Relaxed structures from a DFT study of gaseous N2; name: nitrogen

They can include metastable forms and fragments. An ion may have rearranged or come apart. Learned potentials proposed many of the starting structures.

The cation of the molecule with SMILES N#N (2 N atoms, charge +1, doublet), relaxed in ωB97X-D3(BJ):
2
pbc="F F F"
N 0.549 -0.017 -0.051
N -0.549 0.017 0.051
